Relaxed structures from a DFT study of N on O's site in amorphous In-Ga-Zn oxide (In:Ga:Zn = 1:3:2)

They can include metastable forms and reference structures, such as a clean host or a free molecule. Learned potentials proposed many of the starting structures, and made any amorphous part.

A periodic cell (Ga36In12NO95Zn24, charge -1), relaxed in HSE06:
168
Lattice="12.808 0 0 0 12.808 0 0 0 12.808" pbc="T T T"
Ga 4.892 7.822 -0.001
O 0.473 2.877 0.22
O 1.555 9.624 0.247
Ga 4.73 4.782 0.25
Ga 1.816 7.803 0.252
O 10.42 1.527 0.474
O 7.794 12.677 0.607
In 1.515 0.952 0.785
O 4.802 9.509 0.772
Ga 8.235 10.923 0.849
O 9.918 4.356 0.915
O 10.319 7.72 0.859
O 5.132 0.367 1.198
O 5.064 6.392 1.183
O 7.742 2.472 1.312
O 5.281 3.509 1.405
O 12.079 10.601 1.441
O 2.64 11.982 1.375
In 10.947 12.409 1.454
O 7.907 6.868 1.681
Ga 6.829 0.881 1.752
Ga 9.873 2.693 1.907
Zn 9.635 6.024 1.862
Ga 0.46 3.543 2.012
O 2.37 7.567 1.996
O 2.04 2.534 2.14
O 0.07 0.245 2.216
O 9.543 10.931 2.177
Zn 0.975 11.191 2.154
In 10.859 9.179 2.333
O 7.145 10.381 2.29
Ga 6.353 6.64 2.545
Ga 4.04 12.399 2.486
Ga 5.471 9.651 2.56
In 3.906 2.948 2.829
O 11.665 2.967 2.794
O 0.661 5.147 2.811
O 12.372 7.926 2.932
Zn 7.041 3.483 2.959
O 10.14 0.808 3.087
Zn 2.416 5.936 3.144
Ga 1.316 8.4 3.25
O 5.758 8.086 3.443
O 4.525 10.947 3.449
O 7.03 0.728 3.548
O 8.941 3.047 3.579
O 3.764 0.948 3.705
O 10.043 5.741 3.743
O 1.357 10.137 3.711
O 3.758 4.805 3.776
Ga 8.381 10.529 3.761
O 6.792 5.38 3.9
In 12.119 1.092 4.008
O 9.74 9.282 4.076
O 5.579 2.966 4.157
In 12.241 6.283 4.197
Ga 8.697 1.109 4.267
Zn 10.624 3.797 4.431
O 1.658 7.186 4.612
Ga 8.482 5.756 4.806
O 1.06 1.887 4.893
O 12.131 11.966 4.926
O 8.832 12.033 5.017
Zn 5.496 1.25 5.054
Ga 5.094 4.675 5.071
O 7.152 10.088 5.141
Ga 2.562 0.969 5.186
Ga 0.821 10.988 5.273
O 8.232 7.462 5.538
Zn 6.279 8.365 5.517
O 2.366 11.968 5.452
O 11.253 2.249 5.63
O 11.956 4.798 5.589
O 4.353 8.944 5.59
O 11.441 7.648 5.703
Ga 9.773 8.455 5.728
In 4.213 10.93 5.665
Zn 0.32 3.294 6.006
Zn 10.587 11.612 5.984
O 5.727 12.382 6.027
O 8.459 1.671 6.075
In 3.03 7.497 6.226
Ga 7.363 11.581 6.186
O 4.366 5.923 6.348
O 3.828 1.413 6.415
O 5.815 3.848 6.549
N 8.69 4.949 6.484
O 0.601 9.891 6.695
Zn 7.633 3.344 6.789
O 9.979 9.943 6.842
Ga 10.094 1.731 6.947
Ga 12.609 8.242 6.939
Zn 10.551 5.163 7.166
O 1.684 3.728 7.295
O 1.197 7.102 7.312
O 10.699 0.11 7.516
O 6.516 7.701 7.469
Ga 8.011 6.488 7.558
O 3.77 11.286 7.838
Ga 3.962 0.299 7.875
O 9.767 7.031 7.906
O 7.727 11.334 7.979
In 5.243 4.997 8.126
Zn 0.937 5.33 8.07
O 3.483 8.325 8.156
O 10.008 2.853 8.434
Ga 9.249 10.424 8.449
O 11.939 4.73 8.454
Ga 2.345 2.823 8.723
Ga 5.186 7.945 8.714
O 12.054 8.649 8.654
Zn 0.371 10.32 8.691
O 7.022 2.939 8.759
O 2.523 1 8.854
O 7.216 5.65 9.046
O 5.321 0.611 9.057
O 4.094 3.455 9.156
Zn 1.817 7.875 9.173
Ga 10.533 7.836 9.342
O 0.207 12.106 9.254
Ga 11.332 12.795 9.259
Ga 3.585 10.232 9.36
Ga 11.819 3.266 9.533
Zn 6.939 12.374 9.459
Ga 5.515 2.342 9.637
Ga 8.581 2.517 9.567
O 4.814 6.355 9.671
O 10.238 11.38 9.699
O 9.213 9.108 9.785
O 5.218 9.44 9.788
O 1.864 9.701 9.769
O 1.514 6.083 9.863
O 8.465 0.732 9.986
O 1.004 3.132 10.017
O 11.464 1.548 10.251
In 1.727 0.003 10.524
Zn 3.239 5.952 10.762
Ga 6.874 6.062 10.804
O 11.078 6.837 10.763
Zn 12.709 5.701 10.872
O 3.44 11.515 11.032
O 11.372 4.144 11.187
Zn 6.531 9.771 11.19
Ga 9.912 10.303 11.233
O 6.41 11.679 11.205
O 8.719 3.075 11.343
O 5.846 1.924 11.393
O 8.59 6.056 11.618
O 11.519 9.48 11.611
Zn 2.039 3.18 11.731
O 6.419 7.739 11.721
In 4.847 0.172 11.818
O 6.056 4.737 11.773
In 8.963 0.741 11.943
O 2.821 1.32 11.905
Ga 9.678 4.608 11.894
O 3.297 7.563 11.967
Zn 11.755 2.284 12.079
O 3.124 4.67 12.221
O 0.467 12.532 12.172
Ga 11.536 7.776 12.283
O 8.347 9.668 12.297
Zn 0.045 10.652 12.355
O 10.005 11.776 12.398
Zn 6.927 3.142 12.465
O 0.323 6.906 12.508
Zn 8.303 7.677 12.778
Zn 3.199 10.525 12.767
